Relaxed surfaces of Rb2UO4H4Cl4 (P-1)

Miller indices refer to the conventional cell with roughly a = 6.8 Å, b = 6.9 Å, c = 7.4 Å, alpha = 92.2°, beta = 101.7°, gamma = 118.8°. A slab's termination, or an adsorbate's site, needn't be the most stable one. Unless it was free, the lattice is the bulk crystal's, which may come from another functional.

A (10-1) slab (12 Cl, 12 H, 12 O, 6 Rb and 3 U atoms), relaxed in r2SCAN+rVV10 with the first 19 atoms held:
45
Lattice="6.7169 0 0 3.1759 8.3422 0 0 0 31.0707" pbc="T T F"
O 2.588 3.555 12.71
Cl 5.671 2.709 12.946
O 9.283 7.509 13.037
H 3.294 7.026 13.453
H 8.866 7.983 13.774
H 1.793 0.858 13.996
H 7.364 1.815 14.317
O 1.376 1.332 14.733
Cl 4.988 6.132 14.824
O 8.071 5.286 15.06
Rb 3.438 3.237 15.557
Cl 4.592 0.064 15.812
U 7.106 5.894 16.429
Cl 6.444 3.382 17.045
Rb 0.881 0.209 17.3
O 6.141 6.502 17.797
Cl 2.507 5.656 18.033
O 2.943 2.114 18.125
H 3.671 1.631 18.54
H 6.423 4.477 8.08
O 6.058 5.366 8.149
H 5.378 5.286 8.835
H 7.371 6.271 8.953
H 8.761 5.861 9.434
O 8.124 6.582 9.501
Cl 1.404 3.199 9.794
O 4.536 2.372 9.979
Rb 6.557 0.34 10.49
Cl 4.203 5.499 10.785
U 3.547 2.949 11.335
Cl 2.89 0.429 11.942
Rb 7.224 5.618 12.204
H 2.515 2.577 18.861
H 5.364 3.828 19.071
H 4.242 4.795 19.456
O 4.974 4.286 19.833
Cl 5.367 0.732 19.876
O 4.898 8.22 20.123
Rb 7.023 6.225 20.627
Cl 1.382 3.004 20.93
U 0.764 0.438 21.521
Cl 3.323 6.236 22.034
Rb 4.406 3.02 22.281
O 6.491 1.052 22.861
Cl 2.927 0.194 23.007

A (010) slab (8 Cl, 8 H, 8 O, 4 Rb and 2 U atoms), relaxed in r2SCAN+rVV10:
30
Lattice="6.6766 0 0 1.3164 7.3075 0 0 0 26.3011" pbc="T T F"
Cl 4.65 6.82 7.959
H 6.606 2.972 8.462
H 5.396 3.851 8.785
Cl 3.126 3.26 8.894
O 6.364 3.815 8.858
Rb 1.372 6.097 8.865
O 5.236 1.094 9.967
U 3.462 0.948 10.157
O 1.689 0.815 10.345
Cl 5.138 5.959 11.497
O 1.9 5.321 11.605
H 2.868 5.276 11.641
Rb 6.863 3.021 11.676
H 1.677 6.039 12.216
Cl 3.595 2.311 12.466
Cl 0.209 0.449 13.836
H 3.444 4.029 14.085
Rb 4.934 7.047 14.625
O 3.221 4.746 14.696
H 2.253 4.792 14.66
Cl 6.659 4.109 14.804
O 2.115 1.945 15.956
U 0.342 1.812 16.144
O 5.245 1.666 16.334
Rb 3.748 3.971 17.436
O 5.433 6.253 17.443
Cl 1.994 6.807 17.407
H 6.401 6.217 17.516
H 5.191 7.096 17.839
Cl 7.147 3.247 18.342

A (011) slab (12 Cl, 12 H, 12 O, 6 Rb and 3 U atoms), relaxed in r2SCAN+rVV10:
45
Lattice="6.6766 0 0 -1.8666 10.0911 0 0 0 29.1573" pbc="T T F"
Cl -0.334 9.744 8.168
H 0.932 2.241 8.427
O 0.225 2.66 8.932
H 0.367 3.613 8.877
Cl 0.037 5.927 9.277
O 1.97 8.388 9.989
Rb 5.493 0.69 10.282
U 0.212 8.373 10.328
Rb 3.486 5.883 10.473
O -1.536 8.32 10.694
Cl 2.283 0.675 11.518
H 1.99 2.989 11.639
H 0.85 4.001 11.593
O 1.813 3.941 11.678
Cl 5.242 3.444 12.19
Cl 0.716 7.188 12.69
O 4.146 6.689 13.176
H 5.115 6.669 13.21
H 3.93 7.629 13.257
Cl 3.671 9.952 13.534
O 0.753 2.334 14.305
Rb 2.393 4.827 14.441
U 5.671 2.308 14.579
Rb 0.406 9.881 14.717
O 3.911 2.282 14.852
Cl -0.873 4.756 15.624
H -1.132 7.078 15.9
H 4.36 8.038 15.947
O -1.348 8.019 15.981
Cl 2.082 7.52 16.467
Cl 6.1 1.172 16.968
O 2.852 0.676 17.479
H 2.675 1.627 17.518
H 3.815 0.615 17.564
Cl 2.382 3.942 17.64
O 4.335 6.387 18.463
Rb -0.688 8.825 18.684
U 2.586 6.335 18.83
Rb 5.849 3.927 18.876
O 0.828 6.319 19.168
Cl 2.761 8.78 19.88
O 4.439 1.957 20.226
H 4.298 1.003 20.281
H 3.733 2.375 20.73
Cl 3.132 4.963 20.99

A (10-2) slab (16 Cl, 16 H, 16 O, 8 Rb and 4 U atoms), relaxed in r2SCAN+rVV10 with the first 24 atoms held:
60
Lattice="6.7169 0 0 0.0119 12.3826 0 0 0 29.3705" pbc="T T F"
O 2.566 9.633 12.644
H 3.811 0.19 12.722
Rb 0.504 7.557 12.674
H 4.968 11.569 12.822
U 3.553 4.777 12.972
H 2.149 10.368 13.121
H 3.294 9.363 13.221
Rb 6.602 1.997 13.269
O 4.552 12.303 13.299
O 2.588 5.893 13.97
Cl 5.671 5.219 14.532
Cl 2.891 2.74 14.566
Cl 4.988 9.112 14.838
Cl 1.051 11.591 14.805
O 1.354 8.437 15.401
O 6.107 2.027 16.071
H 0.648 4.967 16.15
Rb 4.057 12.334 16.102
H 1.793 3.963 16.25
U 0.389 9.554 16.399
H 5.69 2.762 16.548
H 0.119 1.758 16.648
O 1.376 4.698 16.727
Rb 3.438 6.774 16.696
Cl 4.516 12.02 8.115
Cl 0.58 2.212 8.162
O 0.95 11.337 8.572
H 6.422 4.223 8.979
O 5.79 4.942 9.145
Rb 3.667 2.698 9.215
H 0.411 6.739 9.33
U 6.661 0.03 9.573
O 1.174 7.172 9.745
Rb 2.93 9.617 9.815
H 1.733 6.425 9.996
H 5.732 4.997 10.107
O 5.693 1.101 10.626
Cl 6.038 10.301 11.13
Cl 2.076 0.453 11.168
Cl 1.449 4.342 11.4
Cl 4.193 6.815 11.384
O 4.529 3.693 11.94
O 6.129 10.638 17.431
Cl 6.465 7.515 17.986
Cl 2.493 9.989 17.971
Cl 1.854 1.495 18.202
Cl 4.62 4.03 18.24
O 4.954 0.847 18.744
H 4.927 9.334 19.264
H 2.209 7.906 19.374
Rb 1.012 4.714 19.556
O 2.768 7.159 19.626
U 3.986 1.918 19.797
H 3.531 7.591 20.04
O 4.869 9.389 20.226
Rb 0.275 11.633 20.155
H 4.237 10.108 20.391
O 2.992 2.994 20.798
Cl 3.362 12.119 21.209
Cl 6.142 2.311 21.256

A (-111) slab (12 Cl, 12 H, 12 O, 6 Rb and 3 U atoms), relaxed in r2SCAN+rVV10:
45
Lattice="6.8695 0 0 1.7473 8.8926 0 0 0 29.0455" pbc="T T F"
Rb 1.38 5.339 8.241
Cl 1.01 2.068 8.3
O 7.931 8.197 8.38
H 5.266 3.817 9.251
O 5.744 4.654 9.319
H 5.068 5.332 9.475
Cl 3.933 7.375 9.475
U 0.078 0.094 9.777
Cl 4.774 1.602 10.283
H 3.064 3.219 10.328
O 2.731 4.128 10.356
H 3.239 4.555 11.066
O 0.853 0.835 11.204
Cl 7.694 7.018 11.347
Rb 7.076 3.677 11.807
Rb 4.98 8.566 12.565
Cl 4.372 5.253 12.918
O 2.631 2.558 13.126
H 1.957 7.578 13.372
O 2.462 8.085 14.026
H 0.224 0.022 14.104
Cl 5.578 1.86 14.2
U 3.395 3.357 14.523
Cl 1.213 4.854 14.846
H 6.567 6.692 14.941
O 6.076 7.522 15.019
H 6.582 8.029 15.673
O 4.16 4.156 15.92
Cl 2.419 1.461 16.128
Rb 3.559 7.041 16.48
Rb 6.584 3.037 17.238
Cl 7.713 8.589 17.699
O 5.938 5.879 17.841
H 3.552 2.159 17.979
O 4.06 2.586 18.689
H 3.727 3.496 18.717
Cl 2.017 5.113 18.762
U 6.713 6.62 19.269
H 1.723 1.383 19.571
Cl 4.606 8.232 19.571
O 1.047 2.06 19.726
H 1.525 2.898 19.795
Cl 5.781 4.647 20.745
O 7.476 7.411 20.665
Rb 5.41 1.376 20.804

A (010) slab (12 Cl, 12 H, 12 O, 6 Rb and 3 U atoms), relaxed in r2SCAN+rVV10 with the first 19 atoms held:
45
Lattice="6.6766 0 0 1.3164 7.3075 0 0 0 32.1439" pbc="T T F"
H 1.665 6.036 12.201
Cl 3.608 2.301 12.508
Cl 0.196 0.459 13.793
H 3.455 4.031 14.1
H 2.245 4.791 14.638
O 3.213 4.758 14.692
Rb 4.908 7.044 14.686
Cl 6.662 4.148 14.771
O 2.079 1.976 15.904
U 6.987 1.84 16.072
O 5.218 1.704 16.24
Cl 1.952 6.839 17.373
Rb 3.706 3.944 17.458
O 5.401 6.229 17.452
H 6.369 6.197 17.506
H 5.159 6.956 18.044
Cl 7.101 3.221 18.351
Cl 3.69 1.379 19.636
H 6.949 4.951 19.943
Cl 4.652 6.831 7.987
H 6.597 2.991 8.434
O 6.361 3.831 8.839
H 5.392 3.869 8.777
Cl 3.129 3.266 8.936
Rb 1.381 6.109 8.87
O 5.243 1.093 9.997
U 3.469 0.948 10.195
O 1.697 0.814 10.381
Cl 5.14 5.959 11.529
O 1.901 5.317 11.598
Rb 6.864 3.033 11.651
H 2.868 5.272 11.652
Rb 0.434 0.647 20.493
H 5.746 5.716 20.492
O 6.713 5.671 20.546
Cl 3.474 5.029 20.615
O 5.601 2.866 21.763
U 3.829 2.732 21.949
O 2.055 2.587 22.147
Cl 4.169 0.414 23.208
Rb 7.233 4.878 23.274
O 2.253 7.156 23.305
H 3.222 7.118 23.367
H 0.701 0.689 23.71
Cl 3.962 4.156 24.157
